Relaxed crystal structures

Cs2MgGe4 (F-43m), relaxed in r2SCAN:
{"group": "F-43m", "cell": {"a": 9.662}, "sites": [["Ge", "16e", 0.0917, 0.0917, 0.0917], ["Mg", "4c", 0.25, 0.25, 0.25], ["Cs", "4b", 0.5, 0.5, 0.5], ["Cs", "4d", 0.75, 0.75, 0.75]]}

Cs2MgGe4 (Fddd), relaxed in r2SCAN:
{"group": "Fddd", "origin": 1, "cell": {"a": 6.077, "b": 14.719, "c": 24.393}, "sites": [["Mg", "8b", 0, 0, 0.5], ["Cs", "16g", 0, 0, 0.3301], ["Ge", "32h", 0.1262, 0.0662, 0.0408]]}

Rb2MgGe4 (F-43m), relaxed in r2SCAN:
{"group": "F-43m", "cell": {"a": 9.549}, "sites": [["Ge", "16e", 0.0926, 0.0926, 0.0926], ["Mg", "4c", 0.25, 0.25, 0.25], ["Rb", "4b", 0.5, 0.5, 0.5], ["Rb", "4d", 0.75, 0.75, 0.75]]}

Cs2BaGe4 (P3m1), relaxed in r2SCAN:
{"group": "P3m1", "cell": {"a": 6.696, "c": 9.144}, "sites": [["Ge", "1a", 0, 0, 0.1725], ["Ge", "3d", 0.1272, 0.8728, 0.9403], ["Ba", "1c", "2/3", "1/3", -0.0012], ["Cs", "1b", "1/3", "2/3", 0.2443], ["Cs", "1a", 0, 0, 0.5828]]}

K2BaGe4 (P3m1), relaxed in r2SCAN:
{"group": "P3m1", "cell": {"a": 6.649, "c": 8.391}, "sites": [["Ge", "1a", 0, 0, 0.1725], ["Ge", "3d", 0.1281, 0.8719, 0.9201], ["Ba", "1c", "2/3", "1/3", -0.0123], ["K", "1b", "1/3", "2/3", 0.203], ["K", "1a", 0, 0, 0.565]]}
